Relaxed structures from a DFT study of these cases:
- W on In's site with added H near the interface of amorphous Al2O3 on amorphous In3GaZn2O8
- W on In's site near the interface of amorphous Al2O3 on amorphous In3GaZn2O8

They can include metastable forms and reference structures, such as a clean host or a free molecule. Learned potentials proposed many of the starting structures, and made any amorphous part.

A periodic cell (Al52Ga10HIn29O158WZn20, charge +4), relaxed in r2SCAN:
271
Lattice="11 0 0 0 11 0 0 0 26.1985" pbc="T T T"
O 0.34 10.127 0.217
In 8.298 3.503 0.318
O 7.519 9.457 0.27
In 2.532 3.773 0.594
O 5.575 7.108 0.602
Zn 6.866 0.198 0.843
Zn 3.548 0.398 0.763
Ga 5.737 5.232 1.048
O 9.246 5.185 1.002
In 3.503 7.452 1.082
In 9.385 9.161 1.103
O 5.983 3.194 1.175
O 1.357 7.781 1.209
O 3.856 5.211 1.424
In 0.086 6.096 1.401
Zn 0.024 2.558 1.567
O 9.169 2.276 1.745
O 3.269 9.716 1.707
O 3.299 2.085 1.934
Zn 1.334 9.762 1.946
O 1.039 4.051 2.301
O 5.806 0.135 2.504
O 0.836 0.875 2.508
O 9.389 7.543 2.454
O 8.8 10.574 2.588
Zn 8.441 5.758 2.66
In 5.322 2.167 2.815
O 6.513 5.622 2.797
O 3.981 7.291 3.156
Ga 10.302 0.226 3.407
Ga 2.292 1.596 3.44
Zn 4.106 5.215 3.397
Zn 8.826 2.806 3.533
In 4.315 9.537 3.491
O 0.184 9.534 3.631
O 0.518 6.576 3.66
O 7.146 1.992 4.014
O 9.404 4.572 4.042
Zn 2.286 7.169 4.137
Ga 10.167 7.822 4.136
O 6.136 8.946 4.227
In 7.25 10.72 4.163
O 3.408 0.365 4.3
O 4.68 3.562 4.269
In 0.611 4.497 4.326
O 10.049 1.57 4.606
In 6.402 6.926 4.551
O 1.75 2.621 4.89
O 2.646 5.378 4.853
O 8.535 7.207 5.092
O 2.908 8.748 5.115
Zn 1.179 9.616 5.296
In 6.307 2.937 5.659
O 6.815 5.055 5.737
O 8.746 10.245 5.671
O 6.164 0.429 5.963
Zn 4.216 0.543 6.021
O 10.87 8.226 5.964
In 3.172 3.873 6.077
In 8.934 5.113 6.053
O 0.065 4.872 6.359
O 5.328 7.128 6.435
In 9.199 1.143 6.456
Zn 1.237 1.598 6.506
O 4.507 2.381 6.662
O 8.153 3.018 6.785
In 3.776 8.281 6.93
In 8.857 8.49 6.862
O 1.542 10.666 6.852
Zn 0.382 6.635 7.02
Zn 5.87 5.544 7.36
O 10.745 1.65 7.687
O 2.119 2.953 7.702
O 9.38 6.551 7.712
O 4.345 10.084 7.876
In 6.42 10.811 7.935
O 1.876 7.813 7.95
O 4.25 4.788 8.169
Ga 1.01 9.566 8.183
O 8.309 0.656 8.338
O 7.335 8.935 8.258
In 3.981 2.672 8.717
O 10.261 9.28 8.835
O 5.901 1.704 8.924
In 7.768 2.788 8.874
In 0.412 3.092 9.02
O 6.92 4.882 9.024
Zn 8.766 5.612 9.255
O 9.505 3.854 9.666
Zn 1.987 7.612 9.912
O 1.848 9.708 9.887
In 9.365 0.121 10.007
O 3.18 1.205 10.036
In 3.936 10.258 9.975
In 5.109 5.214 10.085
O 5.001 7.399 10.187
In 6.804 8.406 10.175
Ga 10.095 8.111 10.335
O 1.84 3.789 10.402
O 10.825 1.48 10.496
O 5.98 10.32 10.525
O 0.33 6.815 10.57
O 8.472 7.152 10.551
Zn 1.431 0.52 10.697
O 4.679 3.288 10.75
O 7.983 1.658 10.842
Zn 5.999 1.619 10.919
O 2.883 6.8 11.395
Ga 3.013 2.745 11.546
O 9.806 9.569 11.503
In 9.37 2.827 11.799
In 1.364 5.285 11.86
O 3.767 9.389 12.037
O 5.312 5.755 12.255
Zn 8.394 6.205 12.296
W 4.461 7.319 12.284
O 2.131 1.253 12.384
O 10.792 4.064 12.489
O 6.108 8.307 12.533
O 7.968 4.426 12.566
O 5.305 1.213 12.676
Zn 5.583 10.306 12.676
O 2.909 4.093 12.815
H 5.517 4.219 13.164
Ga 9.973 9.075 13.304
O 10.033 1.399 13.357
O 8.729 7.666 13.455
In 2.418 9.627 13.569
Ga 0.851 1.455 13.667
O 0.68 8.384 13.659
O 3.776 7.43 13.922
O 0.962 5.681 14.022
O 5.622 3.86 14.071
Ga 5.931 1.965 14.181
Al 0.003 4.237 14.22
Al 7.717 4.189 14.304
O 7.684 2.416 14.544
Zn 3.591 4.347 14.5
In 7.111 8.377 14.575
O 6.326 10.319 14.57
O 1.258 10.942 14.622
O 0.98 2.895 14.777
Al 0.741 7.12 14.934
O 9.424 9.922 14.85
O 9.442 4.556 14.974
In 9.164 1.059 15.268
O 7.271 5.68 15.293
O 3.052 9.31 15.559
O 10.21 7.245 15.826
O 5.236 1.513 15.862
O 4.033 5.739 15.892
Al 3.667 7.612 15.939
O 5.616 7.634 15.927
Al 8.95 5.99 15.999
O 1.949 6.903 16.16
Al 6.128 10.976 16.221
O 3.021 3.514 16.294
Al 9.763 8.938 16.334
Al 1.852 10.467 16.299
Al 5.761 5.798 16.377
Al 1.222 2.62 16.583
O 8.079 8.353 16.589
O 10.387 2.062 16.705
Al 2.317 5.197 16.725
O 7.792 0.337 16.76
O 2.082 1.109 16.857
O 0.298 9.67 16.934
Al 4.54 2.795 16.96
O 0.627 4.337 16.988
O 5.765 4.102 17.12
O 5.482 9.787 17.34
Al 9.761 3.546 17.471
O 8.855 5.107 17.506
Al 6.535 8.223 17.498
O 8.032 2.819 17.851
O 6.589 6.352 17.947
O 3.847 7.738 17.854
Al 7.247 4.393 18.123
O 2.603 10.19 18.135
Al 7.884 1.153 18.352
O 4.204 1.976 18.443
Al 4.117 9.385 18.39
O 2.522 5.307 18.457
Al 2.521 1.084 18.716
O 1.408 2.574 18.721
Al 0.827 9.585 18.684
Al 2.718 6.955 18.989
O 6.445 0.533 19.177
O 10.186 3.473 19.235
Al 1.112 4.366 19.155
O 1.322 7.971 19.172
O 6.813 8.515 19.234
O 9.327 0.829 19.341
O 10.144 9.074 19.275
O 0.832 0.206 19.515
Al 10.875 1.818 19.528
O 0.014 5.726 19.493
Al 7.194 6.778 19.7
O 7.487 4.717 19.866
Al 10.649 7.421 19.942
Al 5.051 1.492 19.97
Al 9.41 5.029 20.041
O 8.902 6.798 20.044
O 4.525 9.333 20.152
Al 6.367 9.949 20.336
Al 9.451 10.318 20.284
O 3.345 0.822 20.383
O 3.444 6.762 20.563
O 5.883 2.809 20.939
O 1.854 4.282 20.889
O 5.918 6.366 20.868
O 7.957 10.189 21.106
O 0.446 1.898 21.245
Al 6.085 4.616 21.323
Al 4.825 7.732 21.338
O 5.541 0.331 21.417
Al 0.945 0.186 21.473
O 2.042 9.805 21.54
Al 3.766 10.428 21.528
O 9.762 4.663 21.739
Al 2.944 5.477 21.654
O 0.132 7.416 21.651
O 10.405 10.396 21.736
O 6.175 8.751 21.963
Al 1.375 3.074 22.097
O 4.353 4.544 22.205
Al 6.43 1.67 22.277
Al 1.683 8.153 22.414
Al 0.141 5.76 22.582
O 3.624 8.318 22.582
O 8.12 2.144 22.687
Al 7.562 9.5 22.689
O 7.146 4.773 22.815
O 1.922 6.321 22.8
Al 8.702 3.871 22.916
O 2.769 2.376 22.974
O 0.692 4.065 23.315
O 3.941 10.89 23.34
O 0.979 0.419 23.43
Al 10.463 9.999 23.448
Al 4.123 3.372 23.518
O 9.001 8.864 23.501
O 7.02 10.991 23.64
O 5.564 2.343 23.692
Al 2.61 0.858 23.895
O 0.742 8.803 23.889
O 10.124 5.937 24.014
O 5.022 6.439 24.011
Al 8.353 1.243 24.247
Al 6.55 5.72 24.222
Al 4.121 7.881 24.209
Al 5.366 10.759 24.394
Al 9.299 7.369 24.494
O 9.793 0.293 24.582
O 9.273 3.478 24.562
O 7.579 7.061 24.838
O 5.365 9.053 24.832
Al 10.962 4.104 24.905
O 3.994 3.384 25.296
Al 0.456 0.714 25.378
O 2.799 8.029 25.354
O 2.278 0.744 25.578
Al 5.669 2.587 25.608
O 6.553 4.556 25.563
O 7.427 1.749 25.674
Al 1.012 8.444 25.656
O 0.355 2.468 25.821
Al 6.549 8.162 25.815
O 5.156 0.747 25.864
O 10.253 7.816 25.907
O 1.033 5.042 25.986

A periodic cell (Al52Ga10HIn29O158WZn20), relaxed in r2SCAN:
271
Lattice="11 0 0 0 11 0 0 0 26.1985" pbc="T T T"
O 7.541 9.483 0.23
O 0.335 10.069 0.194
In 8.222 3.537 0.402
In 2.555 3.761 0.636
O 5.532 7.162 0.591
Zn 6.948 0.251 0.804
Zn 3.599 0.353 0.777
O 9.22 5.203 0.986
Ga 5.724 5.279 1.037
O 5.971 3.204 1.135
In 3.464 7.468 1.104
In 9.398 9.116 1.071
O 1.314 7.738 1.151
O 3.849 5.231 1.41
In 0.092 6.03 1.424
Zn 0.048 2.452 1.613
O 9.183 2.259 1.694
O 3.274 9.68 1.724
O 3.289 2.058 1.897
Zn 1.341 9.722 1.951
O 1.037 4.005 2.265
O 5.84 0.137 2.404
O 9.447 7.506 2.402
O 0.863 0.814 2.526
O 8.853 10.549 2.537
O 6.522 5.639 2.739
Zn 8.454 5.752 2.698
In 5.326 2.143 2.785
O 3.941 7.276 3.164
Zn 4.13 5.212 3.418
Ga 10.327 0.128 3.471
Ga 2.325 1.567 3.453
Zn 8.876 2.77 3.516
O 0.576 6.532 3.614
O 0.236 9.468 3.617
In 4.287 9.479 3.564
O 7.171 2.008 3.906
O 9.444 4.544 4.002
Ga 10.2 7.754 4.112
In 7.266 10.727 4.101
O 4.697 3.538 4.204
O 6.169 8.94 4.161
O 3.514 0.384 4.259
In 0.65 4.458 4.323
Zn 2.316 7.146 4.294
O 10.067 1.542 4.572
In 6.413 6.913 4.562
O 2.66 5.317 4.832
O 1.781 2.603 4.883
O 8.546 7.156 5.009
O 2.956 8.743 5.215
Zn 1.187 9.526 5.353
In 6.319 2.905 5.601
O 8.813 10.211 5.57
O 6.84 5.021 5.683
O 6.266 0.525 5.878
O 10.858 8.133 5.894
Zn 4.24 0.544 6.036
In 8.955 5.034 6.049
In 3.163 3.908 6.182
O 0.1 4.858 6.321
O 5.206 7.003 6.309
In 9.196 1.094 6.438
Zn 1.218 1.599 6.513
O 4.532 2.402 6.639
O 8.138 2.974 6.744
In 8.882 8.447 6.819
O 1.278 10.669 6.86
Zn 0.393 6.595 7.062
In 3.864 8.285 7.123
Zn 5.876 5.517 7.32
O 10.664 1.914 7.549
O 4.32 10.341 7.648
O 2.137 2.871 7.74
O 9.36 6.479 7.653
In 6.446 10.837 7.847
O 1.787 7.78 7.887
O 7.173 8.856 7.994
O 4.207 4.74 8.125
Ga 0.954 9.499 8.213
O 8.35 0.596 8.348
In 4.001 2.577 8.717
In 7.79 2.757 8.849
O 10.206 9.179 8.826
O 5.924 1.652 8.957
O 6.87 4.843 8.952
In 0.393 3.057 9.074
Zn 8.701 5.603 9.24
O 4.319 8.06 9.274
O 9.471 3.856 9.707
Zn 2.347 7.584 9.836
O 1.848 9.717 9.844
In 6.578 8.191 9.856
In 3.981 10.18 9.854
In 4.992 5.185 10.046
In 9.287 0.04 10.121
O 3.244 1.149 10.086
O 10.81 1.409 10.427
O 1.861 3.748 10.405
O 8.546 7.188 10.44
Ga 10.219 8.044 10.362
O 6.004 10.109 10.628
Zn 1.437 0.467 10.667
O 0.661 6.926 10.663
O 4.669 3.282 10.773
O 7.948 1.647 10.871
Zn 5.977 1.712 10.97
O 3.368 6.409 11.286
O 5.933 6.615 11.267
O 9.954 9.516 11.539
Ga 3.01 2.703 11.571
In 9.281 2.882 11.823
In 1.388 5.258 11.851
O 3.615 9.2 12.027
Zn 7.941 6.33 12.133
O 2.108 1.214 12.377
W 4.451 7.429 12.435
O 10.851 3.949 12.472
O 7.975 4.497 12.599
Zn 5.78 10.375 12.645
O 5.277 1.221 12.715
O 2.854 4.042 12.862
O 5.952 8.389 12.911
O 10.013 1.355 13.319
Ga 9.928 8.995 13.311
H 5.057 6.079 13.376
O 8.629 7.645 13.434
Ga 0.822 1.457 13.633
In 2.371 9.596 13.618
O 0.631 8.384 13.763
O 0.875 5.673 14.012
O 3.436 7.51 13.968
Zn 4.026 4.702 14.124
Ga 5.888 2.034 14.22
Al 10.962 4.205 14.194
O 5.728 3.866 14.293
Al 7.564 4.181 14.29
O 7.709 2.373 14.479
O 6.401 10.399 14.61
O 1.248 10.966 14.644
In 7.172 8.45 14.682
O 0.923 2.87 14.787
O 9.399 9.886 14.864
Al 0.716 7.084 14.964
O 9.434 4.464 15.055
In 9.158 1.052 15.235
O 7.291 5.704 15.356
O 3.04 9.35 15.643
O 5.232 1.519 15.921
O 4.038 5.752 15.872
O 10.172 7.23 15.862
Al 3.629 7.622 15.918
Al 8.964 5.925 15.998
O 5.601 7.658 15.956
Al 6.146 0.018 16.247
O 1.923 6.872 16.195
Al 1.821 10.493 16.307
O 2.973 3.49 16.365
Al 5.761 5.813 16.384
Al 9.758 8.939 16.356
Al 1.244 2.632 16.553
O 10.387 2.026 16.729
Al 2.383 5.16 16.672
O 8.072 8.439 16.685
O 7.814 0.355 16.786
O 2.061 1.112 16.899
Al 4.515 2.832 16.948
O 0.608 4.318 17.039
O 0.288 9.679 16.959
O 5.718 4.151 17.215
Al 9.764 3.551 17.405
O 5.478 9.821 17.366
Al 6.508 8.245 17.519
O 8.862 5.13 17.565
O 8.018 2.85 17.828
O 3.829 7.755 17.859
O 6.584 6.388 17.97
Al 7.234 4.413 18.13
O 2.583 10.221 18.197
Al 7.891 1.191 18.343
O 2.526 5.314 18.432
Al 4.092 9.404 18.371
O 4.205 2 18.457
Al 2.53 1.125 18.722
Al 0.823 9.613 18.699
O 1.413 2.58 18.784
Al 2.687 6.96 18.959
Al 1.085 4.382 19.069
O 6.45 0.577 19.173
O 10.175 3.486 19.192
O 1.306 7.993 19.175
O 6.78 8.536 19.262
O 10.13 9.096 19.282
O 9.311 0.87 19.361
O 0.009 5.759 19.438
O 0.79 0.216 19.547
Al 10.867 1.848 19.525
Al 7.178 6.799 19.701
O 7.467 4.739 19.875
Al 9.406 5.039 19.949
Al 10.631 7.438 19.916
Al 5.058 1.539 19.977
O 8.89 6.812 20.028
O 4.503 9.367 20.147
Al 6.35 9.995 20.314
Al 9.446 10.353 20.277
O 3.323 0.88 20.407
O 3.41 6.791 20.552
O 1.809 4.324 20.887
O 5.898 6.395 20.876
O 5.892 2.834 20.964
O 7.942 10.216 21.084
O 0.415 1.914 21.262
Al 6.099 4.637 21.323
Al 4.801 7.769 21.319
O 5.536 0.37 21.393
Al 0.93 0.205 21.47
O 2.037 9.825 21.531
Al 3.757 10.48 21.498
O 9.807 4.649 21.629
Al 2.912 5.504 21.64
O 0.11 7.438 21.628
O 10.387 10.419 21.74
O 6.141 8.794 21.972
Al 1.338 3.11 22.081
O 4.329 4.575 22.191
Al 6.484 1.678 22.311
Al 1.662 8.168 22.392
Al 0.076 5.767 22.529
O 3.589 8.304 22.58
O 8.144 2.293 22.684
Al 7.52 9.583 22.677
O 7.149 4.859 22.821
O 1.858 6.317 22.797
O 2.729 2.423 22.993
Al 8.783 4.097 22.967
O 0.61 4.062 23.327
O 3.941 10.922 23.3
O 0.991 0.427 23.424
Al 10.418 10.012 23.44
Al 4.109 3.406 23.505
O 8.947 8.91 23.48
O 6.985 0.091 23.563
O 5.554 2.394 23.678
O 9.782 5.891 23.772
Al 2.618 0.876 23.884
O 0.711 8.814 23.857
O 4.962 6.447 24.025
Al 6.506 5.771 24.221
Al 4.1 7.912 24.209
Al 8.534 1.535 24.269
Al 9.205 7.383 24.425
Al 5.373 10.806 24.355
O 9.807 0.336 24.57
O 9.311 3.363 24.59
O 7.504 7.123 24.83
O 5.343 9.1 24.812
Al 0.037 3.865 24.963
O 3.975 3.4 25.284
O 2.774 8.04 25.339
Al 0.504 0.615 25.373
O 2.321 0.632 25.56
O 7.432 1.796 25.646
Al 5.654 2.593 25.583
O 6.549 4.611 25.554
Al 0.983 8.408 25.622
O 5.155 0.776 25.823
O 0.428 2.344 25.847
O 10.228 7.773 25.796
Al 6.51 8.222 25.825
O 0.993 4.968 25.957

A periodic cell (Al52Ga10HIn29O158WZn20, charge +3, net moment 1 μB), relaxed in r2SCAN:
271
Lattice="11 0 0 0 11 0 0 0 26.1985" pbc="T T T"
O 0.32 10.077 0.227
O 7.526 9.48 0.267
In 8.248 3.519 0.398
In 2.55 3.773 0.64
O 5.553 7.151 0.619
Zn 6.903 0.232 0.835
Zn 3.574 0.376 0.773
O 9.214 5.196 1.018
Ga 5.733 5.271 1.053
In 3.483 7.465 1.096
In 9.384 9.129 1.089
O 5.982 3.207 1.179
O 1.331 7.745 1.19
O 3.856 5.227 1.432
In 0.073 6.059 1.403
Zn 0.042 2.501 1.619
O 3.262 9.699 1.722
O 9.181 2.269 1.753
O 3.297 2.068 1.935
Zn 1.33 9.729 1.96
O 1.037 4.035 2.296
O 9.406 7.529 2.443
O 5.819 0.137 2.479
O 0.851 0.837 2.535
O 8.817 10.556 2.579
Zn 8.44 5.761 2.701
In 5.324 2.16 2.822
O 6.508 5.636 2.792
O 3.972 7.29 3.165
Ga 10.305 0.183 3.441
Zn 4.131 5.224 3.417
Ga 2.313 1.569 3.463
In 4.316 9.527 3.512
Zn 8.845 2.79 3.554
O 0.527 6.554 3.647
O 0.196 9.501 3.636
O 7.153 1.993 3.998
O 9.417 4.561 4.043
Ga 10.176 7.797 4.137
Zn 2.285 7.161 4.168
O 6.147 8.947 4.223
In 7.257 10.722 4.157
O 3.467 0.373 4.31
O 4.689 3.56 4.266
In 0.626 4.484 4.338
O 10.062 1.554 4.609
In 6.405 6.925 4.57
O 1.763 2.614 4.892
O 2.65 5.365 4.85
O 8.54 7.189 5.075
O 2.908 8.749 5.126
Zn 1.168 9.589 5.324
O 8.781 10.234 5.644
In 6.31 2.905 5.669
O 6.821 5.038 5.73
O 6.201 0.453 5.962
O 10.87 8.191 5.956
Zn 4.223 0.5 6.078
In 3.187 3.88 6.096
In 8.938 5.089 6.064
O 0.071 4.863 6.363
O 5.302 7.102 6.42
In 9.207 1.125 6.467
Zn 1.248 1.6 6.519
O 4.503 2.365 6.66
O 8.165 3.008 6.781
In 8.864 8.48 6.857
O 1.509 10.662 6.861
In 3.772 8.275 6.954
Zn 0.383 6.619 7.052
Zn 5.885 5.538 7.36
O 10.745 1.682 7.679
O 2.124 2.957 7.711
O 9.375 6.536 7.705
O 4.333 10.13 7.828
In 6.43 10.82 7.942
O 1.864 7.806 7.962
O 4.256 4.779 8.157
O 7.292 8.908 8.197
Ga 0.994 9.561 8.203
O 8.324 0.648 8.353
In 3.99 2.669 8.72
O 10.245 9.261 8.843
O 5.911 1.713 8.924
In 7.784 2.789 8.877
In 0.415 3.097 9.029
O 6.927 4.88 9.019
Zn 8.767 5.619 9.266
O 9.51 3.864 9.683
Zn 2 7.616 9.93
O 1.847 9.71 9.895
O 3.175 1.214 10.042
In 3.936 10.265 9.962
In 9.339 0.112 10.06
In 5.116 5.221 10.083
In 6.823 8.415 10.147
O 5.023 7.398 10.206
O 1.835 3.793 10.418
Ga 10.112 8.109 10.357
O 10.815 1.485 10.502
O 5.988 10.327 10.505
O 0.348 6.809 10.593
O 8.485 7.151 10.565
Zn 1.421 0.516 10.706
O 4.683 3.296 10.753
Zn 6 1.636 10.923
O 7.979 1.678 10.86
O 2.901 6.799 11.412
Ga 3.014 2.746 11.543
O 9.856 9.56 11.541
In 9.383 2.846 11.799
In 1.374 5.291 11.879
O 3.779 9.399 12.042
O 5.328 5.761 12.283
Zn 8.393 6.207 12.301
W 4.479 7.324 12.299
O 2.133 1.256 12.388
O 10.784 4.098 12.519
O 7.98 4.428 12.602
O 6.117 8.32 12.562
O 5.313 1.218 12.685
Zn 5.584 10.312 12.666
O 2.915 4.089 12.821
H 5.536 4.228 13.186
Ga 9.992 9.053 13.329
O 10.037 1.413 13.365
O 8.744 7.646 13.493
In 2.429 9.626 13.575
Ga 0.856 1.454 13.669
O 0.698 8.373 13.697
O 3.772 7.449 13.934
O 5.629 3.861 14.092
O 0.995 5.668 14.075
Ga 5.941 1.965 14.189
Al 0.01 4.241 14.249
Al 7.732 4.187 14.335
Zn 3.597 4.352 14.5
O 7.689 2.417 14.574
In 7.119 8.397 14.576
O 6.339 10.339 14.581
O 1.264 10.944 14.629
O 0.989 2.892 14.785
O 9.431 9.917 14.868
O 9.455 4.55 15.033
Al 0.759 7.117 14.967
In 9.177 1.056 15.271
O 7.279 5.674 15.321
O 3.067 9.325 15.577
O 5.245 1.522 15.877
O 4.038 5.747 15.895
O 10.23 7.248 15.861
Al 3.678 7.624 15.941
O 5.625 7.642 15.934
Al 8.948 6.016 16.026
O 1.965 6.92 16.196
Al 6.14 10.987 16.23
O 3.031 3.522 16.302
Al 1.863 10.478 16.3
Al 5.763 5.806 16.384
Al 9.774 8.941 16.353
Al 1.235 2.626 16.585
O 8.092 8.337 16.602
O 10.4 2.065 16.711
Al 2.333 5.206 16.73
O 7.807 0.338 16.77
O 2.099 1.118 16.865
O 0.311 9.683 16.941
Al 4.547 2.803 16.968
O 0.64 4.344 16.986
O 5.764 4.113 17.135
O 5.493 9.796 17.348
Al 9.77 3.565 17.442
O 8.864 5.131 17.541
Al 6.539 8.227 17.503
O 8.039 2.838 17.838
O 3.862 7.744 17.867
O 6.585 6.362 17.957
Al 7.247 4.406 18.129
O 2.615 10.205 18.149
Al 7.892 1.174 18.349
Al 4.124 9.394 18.391
O 4.213 1.996 18.459
O 2.533 5.312 18.466
Al 2.534 1.101 18.723
O 1.422 2.587 18.727
Al 0.839 9.601 18.685
Al 2.72 6.964 18.992
O 6.45 0.561 19.169
O 10.2 3.486 19.207
Al 1.111 4.377 19.15
O 1.329 7.988 19.176
O 6.809 8.526 19.242
O 9.333 0.847 19.337
O 10.146 9.089 19.263
O 0.835 0.219 19.515
Al 10.88 1.833 19.521
O 0.019 5.749 19.457
Al 7.19 6.788 19.709
O 7.482 4.734 19.871
Al 10.649 7.435 19.928
Al 5.066 1.524 19.99
Al 9.414 5.04 19.99
O 8.904 6.81 20.032
O 4.523 9.352 20.156
Al 6.365 9.973 20.329
Al 9.452 10.333 20.273
O 3.342 0.857 20.396
O 3.429 6.777 20.579
O 1.835 4.302 20.906
O 5.913 6.384 20.883
O 5.895 2.828 20.97
O 7.955 10.211 21.092
O 0.447 1.906 21.242
Al 6.099 4.63 21.346
Al 4.819 7.752 21.349
O 5.549 0.358 21.406
Al 0.949 0.195 21.468
O 2.051 9.818 21.536
Al 3.773 10.463 21.516
O 0.126 7.432 21.639
O 9.808 4.646 21.665
Al 2.927 5.495 21.674
O 10.406 10.407 21.726
O 6.163 8.785 21.975
Al 1.352 3.09 22.104
O 4.344 4.566 22.222
Al 6.479 1.675 22.319
Al 1.672 8.162 22.409
Al 0.089 5.766 22.563
O 3.604 8.308 22.594
O 8.144 2.266 22.694
Al 7.54 9.573 22.691
O 7.158 4.841 22.837
O 1.871 6.313 22.819
O 2.744 2.405 23.006
Al 8.771 4.042 22.972
O 0.627 4.05 23.338
O 3.951 10.916 23.32
O 0.985 0.424 23.42
Al 10.438 10.015 23.437
Al 4.117 3.389 23.53
O 8.969 8.906 23.498
O 7.008 0.083 23.594
O 5.562 2.376 23.704
O 9.843 5.894 23.834
Al 2.613 0.859 23.891
O 0.72 8.813 23.878
O 4.986 6.455 24.044
Al 6.525 5.761 24.239
Al 4.11 7.913 24.224
Al 8.493 1.473 24.277
Al 5.381 10.806 24.378
Al 9.231 7.383 24.451
O 9.809 0.325 24.582
O 9.302 3.357 24.604
O 5.351 9.098 24.833
O 7.528 7.112 24.853
Al 0.025 3.886 24.963
O 3.982 3.39 25.312
Al 0.485 0.629 25.39
O 2.781 8.038 25.357
O 2.3 0.636 25.567
Al 5.663 2.594 25.611
O 6.552 4.595 25.578
Al 0.99 8.416 25.642
O 7.432 1.781 25.683
O 10.239 7.766 25.847
Al 6.52 8.209 25.833
O 5.16 0.769 25.861
O 0.416 2.361 25.87
O 0.99 4.973 25.976
